Relaxed surfaces of BiInS2 (P21/m)

Miller indices refer to the conventional cell with roughly a = 6.6 Å, b = 3.9 Å, c = 8.8 Å, beta = 105.0°. A slab's termination, or an adsorbate's site, needn't be the most stable one. Unless it was free, the lattice is the bulk crystal's, which may come from another functional.

A (101) slab (6 Bi, 6 In and 12 S atoms), relaxed in r2SCAN+rVV10:
24
Lattice="3.9592 0 0 0 12.8014 0 0 0 25.2179" pbc="T T F"
S 0.99 1.658 6.953
S 0.99 11.053 7.513
In 2.969 12.753 7.578
Bi 2.969 6.975 7.664
S 2.969 4.689 8.953
In 0.99 2.72 9.23
Bi 0.99 8.737 9.22
S 2.969 1.045 9.889
S 0.99 6.848 11.227
In 2.969 5.09 11.559
S 0.99 3.345 11.748
Bi 2.969 11.973 11.814
Bi 0.99 0.828 13.404
S 2.969 9.456 13.47
In 0.99 7.711 13.659
S 2.969 5.954 13.991
S 0.99 11.756 15.329
Bi 2.969 4.065 15.998
In 2.969 10.081 15.988
S 0.99 8.113 16.265
In 0.99 0.049 17.64
Bi 0.99 5.826 17.554
S 2.969 1.748 17.704
S 2.969 11.143 18.265
